Relaxed structures: amorphous SiO2/HfO2 with an oxide layer of 50% Ac and 50% Ce

Each slab has the added oxide between SiO2 below and HfO2 above. Learned potentials melted, quenched and relaxed it. DFT then relaxed only its middle, for up to 12 steps.

A slab (Ac4Ce4Hf24O110Si24), relaxed in r2SCAN:
166
Lattice="10.5 0 0 0 10.5 0 0 0 30" pbc="T T F"
O 6.931 1.698 5.264
O 6.355 4.455 5.494
O 7.755 9.486 5.488
O 8.863 3.273 5.613
O 6.727 7.056 5.763
Si 7.271 3.165 5.908
O 9.401 7.14 5.851
Si 6.895 0.259 6.066
O 0.881 2.665 6.101
O 5.298 10.439 6.068
O 4.234 6.1 6.178
Si 8.002 7.991 6.15
Si 5.842 5.8 6.309
O 1.516 6.285 6.317
O 3.029 1.208 6.686
O 3.01 3.944 6.708
Si 10.006 3.238 6.75
Si 2.876 5.554 6.902
Si 10.464 6.344 6.857
Si 2.219 2.569 7.02
O 10.113 4.796 7.196
Si 4.367 0.51 7.271
O 7.133 3.147 7.521
O 7.339 0.576 7.624
O 8.03 8.326 7.735
O 6.109 5.636 7.896
O 9.803 2.257 8.069
O 5.075 1.674 8.174
O 4.183 9.731 8.234
O 10.271 7.116 8.281
Si 6.678 1.872 8.391
O 2.779 5.827 8.502
O 1.797 2.549 8.6
Si 8.895 7.682 8.94
O 5.839 7.773 9.208
Si 0.354 2.109 9.322
Si 6.474 6.317 9.3
O 8.102 6.422 9.549
Si 4.646 8.835 9.49
O 0.309 0.496 9.588
O 7.016 2.01 9.951
Si 2.829 6.368 10.018
O 3.45 7.872 10.013
O 9.17 8.831 10
O 5.299 9.871 10.516
O 6.206 5.48 10.646
Si 10.287 9.867 10.599
O 10.446 2.88 10.667
O 1.387 6.433 10.772
O 3.664 5.347 10.945
O 1.088 9.006 10.974
Si 6.545 2.338 11.475
O 5.222 3.289 11.494
Si 5.035 4.887 11.628
Ac 9.149 5.101 11.856
Si 1.096 7.647 11.854
O 9.612 10.409 11.953
Si 5.426 10.017 12.128
O 6.05 1.035 12.319
O 7.768 2.997 12.284
O 10.175 7.291 12.506
O 3.883 9.991 12.589
O 6.378 8.956 12.821
O 2.295 7.834 12.908
Ce 9.989 1.86 12.989
O 5.222 5.394 13.132
O 10.28 3.728 13.381
O 7.712 6.143 13.617
Si 2.983 9.13 13.618
Ac 8.487 8.743 13.785
O 1.805 10.203 14.047
O 8.349 0.889 14.079
Si 6.354 5.621 14.347
Ce 6.621 1.806 14.813
O 3.81 8.622 14.853
O 5.469 0.255 15.135
O 6.434 4.187 15.15
O 0.224 1.257 15.291
O 5.77 6.713 15.43
Si 1.468 0.228 15.552
Hf 5.438 8.816 15.999
O 7.513 9.039 15.986
O 1.966 5.79 16.126
O 2.672 1.067 16.279
O 9.334 3.974 16.377
O 1.032 9.505 16.477
O 7.828 1.513 16.765
Hf 9.84 2.203 16.907
Ce 3.827 5.787 16.853
O 3.853 3.36 17.122
O 1.184 3.012 17.235
Si 2.64 2.322 17.316
O 4.134 7.893 17.345
Ce 0.443 5.319 17.622
Hf 7.871 10.123 17.724
Ac 7.3 4.301 17.775
O 5.808 9.892 17.774
O 9.069 5.95 18.072
O 9.927 0.636 18.232
O 9.266 8.809 18.269
Hf 0.817 9.282 18.443
O 5.193 5.216 18.623
O 1.18 7.33 18.686
O 2.552 5.097 18.771
O 2.755 1.942 18.923
O 9.243 2.981 19.014
O 2.725 9.716 19.021
O 6.19 7.544 19.092
Hf 4.654 8.786 19.123
O 5.803 2.646 19.171
Hf 4.038 3.681 19.473
O 7.643 0.215 19.742
Ac 9.15 7.334 20.117
Hf 9.529 1.132 20.247
O 7.601 5.084 20.322
O 0.303 5.211 20.275
O 0.682 10.445 20.32
Hf 2.703 0.628 20.513
Hf 2.164 6.32 20.52
O 4.654 10.354 20.467
Hf 6.08 1.317 20.581
Hf 5.83 6.234 20.569
O 3.966 7.544 20.714
Hf 9.304 4.046 20.776
O 4.021 5.001 20.936
O 4.043 2.232 21.08
O 0.242 2.513 21.112
O 7.814 2.367 21.157
O 0.825 7.662 21.185
O 7.214 7.613 21.272
O 2.311 1.05 22.741
O 9.309 1.044 22.738
O 5.814 1.05 22.74
O 2.306 6.298 22.738
O 5.812 6.301 22.735
O 9.315 6.294 22.736
O 2.312 3.575 22.929
O 5.811 3.576 22.927
O 9.311 3.57 22.932
O 2.312 8.825 22.93
O 5.811 8.827 22.927
O 9.313 8.821 22.929
Hf 0.562 2.456 23.221
Hf 4.061 2.459 23.221
Hf 7.56 2.457 23.222
Hf 0.561 7.705 23.222
Hf 4.06 7.71 23.219
Hf 7.56 7.708 23.217
Hf 2.311 5.042 24.32
Hf 5.811 5.043 24.317
Hf 9.311 5.042 24.321
Hf 2.312 10.292 24.322
Hf 5.812 10.293 24.321
Hf 9.311 10.29 24.321
O 0.559 1.082 24.692
O 4.062 1.084 24.692
O 7.562 1.084 24.696
O 0.563 3.891 24.747
O 4.062 3.893 24.747
O 7.558 3.894 24.747
O 0.559 6.332 24.697
O 4.06 6.334 24.688
O 7.561 6.335 24.688
O 0.562 9.141 24.748
O 4.062 9.142 24.748
O 7.56 9.142 24.744

A slab (Ac4Ce4Hf24O110Si24), relaxed in r2SCAN:
166
Lattice="10.5 0 0 0 10.5 0 0 0 30" pbc="T T F"
O 0.493 5.216 5.338
O 2.573 7.153 5.526
O 10.473 7.84 5.781
O 10.097 2.412 5.941
Si 1.056 6.641 5.964
O 5.292 7.533 6.046
O 3.752 9.564 6.078
O 7.954 8.522 6.191
Si 0.107 3.94 6.33
O 7.368 5.939 6.406
Si 3.743 7.962 6.378
O 5.491 1.182 6.544
Si 6.806 7.455 6.661
Si 9.496 8.738 6.733
O 10.063 10.273 6.668
O 2.925 1.389 6.817
Si 4.159 0.345 6.97
Si 9.605 1.288 7.05
O 1.523 3.655 7.034
O 8.011 1.134 7.078
O 6.892 3.44 7.198
O 9.396 4.462 7.268
Si 7.82 4.749 7.431
Si 6.64 1.864 7.475
O 1.114 6.364 7.556
Si 2.595 2.684 7.708
O 3.295 7.754 7.942
O 3.906 3.559 8.027
O 6.683 7.696 8.273
O 9.544 8.254 8.294
O 10.08 1.79 8.544
O 5.128 5.672 8.495
O 4.412 10.347 8.507
Si 2.109 6.927 8.688
O 7.615 5.301 8.95
O 6.284 1.548 9.041
O 2.072 2.208 9.144
Si 4.027 4.717 9.148
Si 6.416 6.373 9.158
O 2.706 5.623 9.365
Si 0.561 2.224 9.722
Si 10.191 7.773 9.726
O 1.345 7.974 9.674
Si 5.181 0.589 9.783
O 10.13 6.192 10.069
O 0.094 3.669 10.2
O 4.22 4.184 10.633
O 4.115 1.458 10.678
O 6.165 6.508 10.751
O 0.514 1.165 10.928
O 9.542 8.617 10.947
O 5.847 10.088 10.868
Si 0.108 5.012 11.092
O 1.671 5.126 11.616
Si 3.196 4.675 11.828
Si 3.844 1.831 12.242
O 9.64 4.902 12.345
O 3.975 6.016 12.347
Si 5.694 6.3 12.325
Si 0.939 0.808 12.43
Si 9.952 8.588 12.555
O 2.556 0.867 12.65
O 3.265 3.313 12.697
O 0.663 9.734 12.698
O 0.371 7.311 12.889
O 5.642 7.805 12.911
O 5.225 1.68 13.024
Ac 2.985 8.309 12.959
Ce 6.46 10.041 12.967
O 6.299 5.108 13.191
O 0.091 1.645 13.493
O 8.678 8.901 13.503
O 7.85 1.187 13.726
O 4.619 9.888 13.945
Ce 10.043 5.658 14.338
Si 9.197 1.848 14.364
Ce 5.821 3.369 14.69
O 9.113 3.47 14.663
O 1.491 5.02 14.695
O 2.763 8.136 15.202
O 3.93 2.35 15.624
O 0.034 7.711 15.632
O 4.722 4.901 15.807
O 9.382 1.297 15.887
Ce 2.684 4.151 16.146
Si 1.537 7.837 16.228
Ac 8.804 9.484 16.237
O 8.836 5.331 16.335
Ac 4.056 10.416 16.286
O 6.964 2.939 16.382
O 6.384 9.658 16.631
O 0.856 2.962 16.845
Hf 9.171 3.429 16.795
O 1.884 6.506 17.124
O 1.598 9.23 17.083
Ac 6.636 5.917 17.791
O 7.997 8.15 18.238
O 7.919 3.819 18.457
O 5.137 7.921 18.521
O 2.426 0.847 18.565
O 5.106 0.753 18.58
O 7.691 0.774 18.563
O 5.195 4.056 18.636
O 2.44 4.221 18.56
O 10.358 0.765 18.674
O 10.336 4.283 18.677
O 0.179 7.785 18.827
Hf 6.487 9.526 18.774
Hf 1.198 2.494 18.922
Hf 1.104 5.916 18.934
Hf 6.459 2.418 18.962
Hf 1.141 9.687 18.999
O 7.977 6.038 19.956
O 2.717 6.222 20.045
Hf 3.898 4.284 20.128
Hf 9.045 7.771 20.11
O 2.753 9.331 20.105
Hf 3.804 0.771 20.165
Hf 8.981 0.752 20.218
Hf 8.974 4.272 20.23
Hf 4.114 7.722 20.235
O 2.689 2.54 20.39
O 7.889 9.469 20.371
O 7.828 2.481 20.518
O 5.186 2.436 20.628
O 10.419 2.517 20.598
O 5.226 9.546 20.621
O 10.431 5.945 20.668
O 5.145 5.972 20.673
O 10.415 9.574 20.669
O 9.269 0.749 22.308
O 4.018 0.752 22.313
O 4.018 4.256 22.315
O 9.27 4.25 22.305
O 9.267 7.75 22.305
O 4.018 7.752 22.315
O 1.298 0.749 22.512
O 6.548 0.748 22.499
O 1.299 4.247 22.509
O 6.548 4.248 22.5
O 6.545 7.746 22.507
O 1.298 7.75 22.51
Hf 0.185 2.498 22.794
Hf 5.433 2.498 22.79
Hf 0.186 5.998 22.791
Hf 5.431 5.996 22.798
Hf 0.185 9.498 22.794
Hf 5.433 9.498 22.793
Hf 2.772 0.748 23.9
Hf 8.019 0.746 23.891
Hf 2.771 4.248 23.901
Hf 8.021 4.246 23.89
Hf 2.771 7.749 23.902
Hf 8.022 7.745 23.892
O 1.626 2.499 24.326
O 4.068 2.502 24.267
O 6.875 2.496 24.314
O 9.316 2.501 24.265
O 1.625 5.999 24.321
O 4.068 5.999 24.277
O 6.876 5.994 24.319
O 9.317 5.996 24.262
O 1.627 9.499 24.325
O 4.07 9.501 24.271
O 6.877 9.499 24.314
O 9.318 9.495 24.265

A slab (Ac4Ce4Hf24O110Si24), relaxed in r2SCAN:
166
Lattice="10.5 0 0 0 10.5 0 0 0 30" pbc="T T F"
O 1.396 0.926 5.39
O 4.021 1.155 5.432
O 2.792 8.955 5.437
O 6.609 2.054 5.585
O 0.823 3.657 5.695
O 9.337 1.757 5.837
Si 2.76 0.124 5.85
O 4.261 6.503 5.887
O 4.731 3.863 5.96
Si 0.438 2.083 6.08
Si 5.057 2.26 6.118
O 1.676 6.366 6.284
Si 2.963 7.455 6.267
O 9.622 5.495 6.496
Si 7.914 2.068 6.59
Si 0.707 5.04 6.634
Si 5.08 5.308 6.685
O 6.716 5.609 6.698
O 8.079 3.522 7.294
Si 8.201 5.135 7.267
O 2.84 0.066 7.469
O 0.707 1.94 7.662
O 5.08 1.998 7.731
O 3.342 8.028 7.745
O 7.493 1.018 7.781
O 5.368 9.921 8.044
O 1.086 4.467 8.146
O 4.499 5.243 8.214
Si 3.788 9.513 8.238
Si 6.01 0.874 8.46
O 8.447 5.785 8.724
Si 0.792 3.009 8.865
O 9.967 8.17 8.975
Si 9.346 6.793 9.626
O 9.957 3.212 9.768
Si 4.659 5.297 9.82
O 1.015 10.426 9.764
O 1.992 2.646 9.911
O 3.579 9.677 9.852
Si 10.35 9.393 10.035
O 6.064 0.912 10.057
O 4.813 6.867 10.205
O 6.029 4.542 10.274
O 10.443 5.785 10.272
O 9.034 10.223 10.554
O 3.355 4.721 10.666
Si 9.948 4.371 10.924
O 8.612 7.351 10.973
Si 2.319 3.602 11.226
O 6.179 8.905 11.242
Si 5.999 0.015 11.414
Ce 2.519 0.209 11.364
O 0.383 8.559 11.4
Si 5.5 7.459 11.543
O 8.467 4.479 11.562
Si 6.812 4.704 11.73
O 0.806 4.025 11.842
Si 8.816 0.157 12.127
O 6.494 6.3 12.126
O 4.653 0.394 12.214
Si 9.597 7.876 12.16
O 7.249 0.567 12.331
O 2.866 2.591 12.342
O 4.315 7.765 12.623
O 9.885 1.187 12.697
O 6.2 3.676 12.757
O 8.858 9.147 12.887
O 9.95 6.7 13.217
O 2.023 0.235 13.483
O 2.111 6.488 13.463
Si 3.603 7.025 13.869
Ac 4.847 2.207 14.034
Ce 0.8 2.235 14.192
O 4.541 5.785 14.348
Si 0.731 6.885 14.276
O 0.595 8.461 14.592
O 3.364 8.025 15.108
O 2.717 2.927 15.279
O 7.158 6.197 15.269
Ac 8.06 8.561 15.276
Hf 2.059 9.693 15.334
Si 5.734 5.483 15.441
O 10.014 3.081 15.517
O 5.973 3.858 15.556
O 0.594 6.015 15.617
O 8.859 0.263 15.758
O 6.075 9.539 15.927
O 3.648 0.303 15.961
O 1.117 0.914 16.053
Ac 9.024 5.127 16.804
O 5.076 5.663 16.918
Hf 2.746 2.045 17.083
O 1.801 8.819 17.136
Ce 9.402 1.421 17.224
O 4.995 1.864 17.184
Ac 2.757 6.499 17.273
Hf 5.121 10.291 17.345
O 7.718 2.838 17.371
O 8.599 7.727 17.454
Hf 5.864 3.64 17.606
O 0.902 2.405 18.226
O 3.539 3.778 18.18
O 4.268 8.696 18.424
O 3.051 0.539 18.539
O 7.077 0.034 18.596
O 7.158 4.994 18.597
O 10.077 9.967 18.615
O 0.207 4.985 18.799
Hf 1.477 9.577 18.928
Hf 8.347 8.835 19.072
O 3.729 6.138 19.468
O 1.486 7.675 19.554
O 6.591 7.702 19.826
O 9.095 2.187 19.877
O 5.193 2.494 19.97
Hf 0.389 3.218 19.953
Hf 3.751 4.2 20.144
O 9.071 7.309 20.188
Hf 7.41 1.109 20.329
Hf 7.404 5.878 20.309
Ce 4.491 7.887 20.328
Hf 3.747 1.041 20.409
Hf 0.287 6.307 20.361
O 2.379 2.546 20.482
O 2.33 10.03 20.8
O 8.547 10.111 20.806
O 5.401 10.285 20.835
O 1.814 4.895 20.852
O 9.175 4.853 20.885
O 5.571 5.052 20.888
O 0.274 1.016 22.491
O 3.783 1.016 22.494
O 7.273 1.016 22.494
O 0.278 6.267 22.491
O 3.781 6.265 22.492
O 7.275 6.266 22.492
O 0.278 3.736 22.68
O 3.78 3.735 22.683
O 7.282 3.736 22.684
O 0.274 8.987 22.695
O 3.777 8.986 22.692
O 7.272 8.985 22.693
Hf 2.029 4.85 22.969
Hf 5.53 4.853 22.969
Hf 9.029 4.851 22.971
Hf 2.025 10.098 22.976
Hf 5.525 10.103 22.981
Hf 9.022 10.099 22.978
Hf 0.276 2.263 24.075
Hf 3.778 2.264 24.076
Hf 7.278 2.265 24.078
Hf 0.274 7.51 24.081
Hf 3.776 7.511 24.081
Hf 7.272 7.51 24.082
O 2.026 0.964 24.448
O 2.025 6.211 24.447
O 9.026 6.213 24.449
O 5.526 0.968 24.457
O 9.023 0.965 24.45
O 2.026 3.406 24.494
O 5.528 3.41 24.496
O 9.03 3.408 24.5
O 5.527 6.213 24.451
O 2.025 8.653 24.503
O 5.523 8.657 24.51
O 9.021 8.654 24.505

A slab (Ac4Ce4Hf24O110Si24), relaxed in r2SCAN:
166
Lattice="10.5 0 0 0 10.5 0 0 0 30" pbc="T T F"
O 1.267 0.123 5.402
O 0.49 7.967 5.507
O 6.557 0.323 5.597
O 2.345 2.781 5.574
O 9.202 10.196 5.643
O 3.813 0.568 5.715
O 9.549 5.747 5.895
Si 2.338 1.19 6.032
O 5.148 8.707 6.003
Si 0.176 9.542 5.975
O 1.743 5.409 6.06
O 7.135 4.186 6.221
O 4.388 4.452 6.288
Si 0.481 6.482 6.293
O 7.004 6.656 6.316
Si 5.132 10.328 6.26
Si 2.765 4.144 6.43
Si 7.849 10.387 6.528
Si 8.097 5.47 6.596
Si 6.256 7.944 6.935
Si 5.749 4.013 7.111
O 7.51 8.94 7.199
O 1.971 1.234 7.616
O 0.181 9.492 7.589
O 5.652 2.505 7.665
O 7.8 0.941 7.789
O 5.297 0.058 7.886
O 0.517 6.892 7.867
O 2.685 3.723 8
O 8.501 5.274 8.171
O 5.387 7.601 8.265
Si 6.307 1.23 8.437
O 5.978 4.854 8.502
Si 2.272 2.344 8.745
Si 0.326 8.301 8.657
Si 7.348 5.197 9.34
O 9.382 8.22 9.363
O 3.571 1.794 9.477
O 1.416 8.521 9.84
O 1.212 2.796 9.919
O 7.076 6.696 9.949
Si 5.552 7.287 9.863
O 6.462 0.963 9.992
Ce 7.832 9.412 10.01
O 4.452 6.347 10.515
O 7.559 4.237 10.594
O 5.716 8.713 10.595
Ac 4.193 0.186 10.94
O 3.106 4.221 11.244
O 8.87 10.44 11.254
Si 1.944 3.065 11.378
Si 1.431 8.125 11.458
O 2.127 6.678 11.597
Si 3.453 5.748 11.662
O 2.397 1.626 11.922
O 8.951 5.762 12.141
O 10.439 7.957 12.076
Si 8.057 4.362 12.184
O 2.244 9.317 12.172
O 8.928 2.999 12.373
O 1.013 3.646 12.58
Si 9.361 7.099 12.925
Ce 8.842 1.056 13.127
O 4.12 5.886 13.128
O 8.129 8.132 13.256
O 4.272 0.62 13.352
O 7.021 4.451 13.383
Hf 2.128 0.37 13.612
O 0.138 0.393 13.697
O 6.771 1.474 13.845
Si 1.339 3.638 14.168
O 6.029 9.472 14.214
Si 5.522 0.531 14.376
O 10.038 6.658 14.352
O 2.188 4.963 14.551
Si 7.392 8.708 14.639
O 1.985 2.254 14.708
Si 3.727 5.531 14.692
O 10.361 3.922 14.873
O 2.538 9.888 15.222
O 8.356 9.927 15.207
O 4.604 4.377 15.349
Si 9.957 5.427 15.4
Ac 6.648 3.464 15.535
O 3.799 6.84 15.666
O 7.1 7.506 15.651
O 5.184 1.153 15.824
O 8.529 5.195 16.15
O 0.454 5.759 16.619
Ac 1.504 8.082 16.655
Ac 2.898 1.128 16.898
O 0.58 10.471 16.93
Hf 9.202 10.32 17.039
O 9.414 8.254 17.245
Hf 7.957 6.925 17.412
O 8.945 1.914 17.589
Hf 4.698 6.982 17.563
O 3.763 8.766 17.844
Ce 10.275 4.026 17.979
O 6.204 5.624 17.997
O 3.105 5.92 18.137
O 1.283 2.634 18.211
O 6.571 8.139 18.271
O 8.223 10.151 18.827
O 8.722 5.655 18.906
O 6.559 2.283 18.991
O 1.516 8.924 18.977
O 3.305 1.714 19.331
O 0.81 5.412 19.544
Hf 8.443 1.649 19.583
O 4.609 7.108 19.833
Hf 3.409 8.868 19.84
O 9.898 3.174 19.981
Hf 6.799 9.172 20.029
O 5.022 10.064 20.02
Hf 2.878 5.572 20.055
Hf 6.306 5.568 20.121
O 10.226 0.644 20.176
Hf 1.356 2.043 20.196
O 4.673 4.414 20.241
Ce 5.085 2.061 20.356
Hf 0.385 9.284 20.507
Hf 9.696 5.697 20.664
O 9.84 7.613 20.679
O 2.15 0.09 20.894
O 7.354 0.5 20.937
O 2.204 3.746 20.913
O 7.571 4.201 20.886
O 7.238 7.306 20.852
O 2.307 7.413 20.913
O 0.846 2.125 22.51
O 6.092 2.131 22.515
O 0.837 5.629 22.514
O 6.089 5.625 22.5
O 0.839 9.12 22.516
O 6.092 9.121 22.509
O 3.37 2.123 22.709
O 8.619 2.127 22.704
O 3.363 5.625 22.702
O 8.617 5.628 22.713
O 3.367 9.123 22.703
O 8.618 9.128 22.716
Hf 2.255 0.373 22.995
Hf 7.506 0.378 22.999
Hf 2.253 3.874 22.993
Hf 7.503 3.878 22.994
Hf 2.249 7.375 22.997
Hf 7.505 7.376 22.994
Hf 4.838 2.125 24.098
Hf 10.089 2.127 24.093
Hf 4.84 5.624 24.085
Hf 10.088 5.626 24.101
Hf 4.838 9.122 24.091
Hf 10.09 9.126 24.103
O 0.883 0.376 24.466
O 3.692 0.372 24.522
O 6.131 0.374 24.467
O 8.943 0.383 24.527
O 0.882 3.878 24.466
O 3.691 3.876 24.519
O 6.132 3.881 24.466
O 8.941 3.875 24.523
O 0.882 7.377 24.476
O 3.691 7.374 24.518
O 6.131 7.371 24.462
O 8.94 7.377 24.528

A slab (Ac4Ce4Hf24O110Si24), relaxed in r2SCAN:
166
Lattice="10.5 0 0 0 10.5 0 0 0 30" pbc="T T F"
O 7.506 3.908 5.186
O 5.923 6.235 5.376
O 10.264 2.8 5.464
Si 6.281 4.722 5.947
Si 8.931 3.667 5.972
O 4.933 3.802 6.019
O 3.517 6.931 6.005
O 5.306 8.948 6.018
O 1.143 0.468 6.094
O 2.437 2.69 6.1
Si 5.055 7.336 6.242
O 4.754 1.205 6.311
O 9.44 5.187 6.282
Si 0.943 2.064 6.379
O 1.452 8.335 6.5
Si 3.985 2.627 6.649
O 1.377 5.684 6.825
Si 2.263 7.018 7.008
Si 4.836 10.209 6.976
Si 1.723 9.815 7.079
O 8.547 2.899 7.355
O 6.855 5.044 7.437
O 3.308 9.922 7.404
Si 10.419 5.594 7.503
O 5.298 7.05 7.829
O 0.447 2.175 7.949
O 3.798 2.827 8.253
O 10.167 6.987 8.28
O 5.816 10.239 8.282
Si 6.586 6.3 8.421
Si 9.658 3 8.534
O 7.691 7.498 8.486
O 1.031 9.946 8.5
O 2.628 7.058 8.588
O 10.247 4.505 8.686
Si 9.073 7.52 9.35
Si 5.473 0.428 9.721
Si 4.216 2.43 9.747
O 5.865 2.064 9.848
O 6.408 5.564 9.844
O 3.878 0.806 9.926
O 9.038 2.437 9.877
O 9.597 8.934 9.916
Si 0.642 9.504 9.992
Si 2.529 7.032 10.19
O 1.941 5.551 10.534
O 8.758 6.555 10.637
O 1.562 8.28 10.575
O 3.716 3.517 10.817
O 0.708 0.283 10.94
O 3.977 7.184 10.933
O 1.208 2.963 10.995
O 6.153 10.177 10.991
Si 7.344 5.884 11.12
Si 2.256 4.153 11.29
Ac 7.946 2.234 11.841
Si 0.854 1.605 11.877
O 6.518 7.038 11.94
O 7.648 4.657 12.089
Si 4.905 7.197 12.279
Si 5.663 10.076 12.579
O 10.01 1.818 12.697
O 4.735 0.867 12.836
O 2.169 1.379 12.792
O 2.287 4.546 12.86
O 4.84 8.729 12.871
O 4.518 6.115 13.367
O 7.014 10.29 13.452
O 1.692 7.194 13.632
Si 3.41 1.129 13.774
Si 1.534 5.591 13.885
O 0.046 5.144 14.223
Ac 8.349 6.164 14.212
O 3.678 2.381 14.764
O 3.093 10.372 14.769
O 7.55 8.22 15.036
Si 7.355 9.792 15.04
Ce 4.495 4.689 15.1
O 6.556 4.78 15.137
O 2.393 5.44 15.296
Ce 2.647 8.053 15.431
O 8.697 0.085 15.503
O 4.51 7.089 16.04
O 6.174 10.324 16.023
O 8.879 5.437 16.409
O 1.033 9.863 16.59
Ce 2.616 1.175 16.696
O 0.375 1.982 16.829
O 7.186 2.579 17.004
Hf 9.836 0.384 17.058
Ac 0.653 4.745 17.067
O 1.341 7.292 17.099
O 2.611 3.223 17.198
O 4.934 4.665 17.258
Ce 7.27 4.617 17.41
O 3.41 8.959 17.475
Hf 6.42 0.919 17.705
O 4.565 1.714 17.783
Hf 5.042 7.762 17.851
Hf 1.532 8.866 18.378
O 8.448 0.84 18.52
O 6.572 6.508 18.531
Hf 3.967 3.574 18.623
O 6.045 9.37 18.568
O 2.244 0.332 18.89
O 10.149 9.603 18.928
O 9.435 5.029 19.046
O 2.501 4.922 19.108
O 5.937 4.05 19.618
O 4.274 7.209 19.663
O 6.121 1.071 19.835
O 1.38 7.674 20.027
O 0.178 2.401 20.124
Hf 9.474 0.782 20.337
O 3.873 2.496 20.475
Hf 6.005 6.086 20.48
Ac 9.375 7.437 20.47
Hf 6.066 9.633 20.539
Hf 2.542 6.152 20.6
Hf 2.595 0.939 20.708
Hf 9.598 3.972 20.654
O 6.952 7.849 20.746
O 8.117 2.512 20.872
Hf 6.109 2.606 20.977
O 0.691 5.218 21.24
O 7.82 5.237 21.228
O 4.172 10.223 21.21
O 7.92 10.211 21.226
O 0.761 0.033 21.251
O 4.296 5.249 21.292
O 2.518 6.498 22.847
O 6.016 6.502 22.847
O 9.52 1.249 22.864
O 2.519 1.25 22.863
O 6.02 1.254 22.863
O 9.522 6.498 22.851
O 2.519 3.968 23.048
O 9.523 3.969 23.046
O 6.021 3.973 23.05
O 2.518 9.223 23.055
O 6.021 9.227 23.058
O 9.519 9.223 23.054
Hf 0.771 5.085 23.329
Hf 4.269 5.085 23.329
Hf 7.773 5.085 23.327
Hf 0.769 10.337 23.346
Hf 4.269 10.337 23.345
Hf 7.771 10.339 23.348
Hf 2.52 2.5 24.446
Hf 6.021 2.503 24.445
Hf 9.522 2.503 24.445
Hf 2.518 7.744 24.436
Hf 6.019 7.745 24.436
Hf 9.519 7.746 24.438
O 0.773 1.204 24.822
O 4.271 1.203 24.821
O 7.771 1.205 24.822
O 0.772 6.449 24.806
O 4.268 6.448 24.804
O 7.768 6.45 24.8
O 0.77 3.647 24.864
O 4.269 3.646 24.862
O 7.773 3.648 24.86
O 0.767 8.891 24.868
O 4.268 8.889 24.866
O 7.77 8.891 24.869
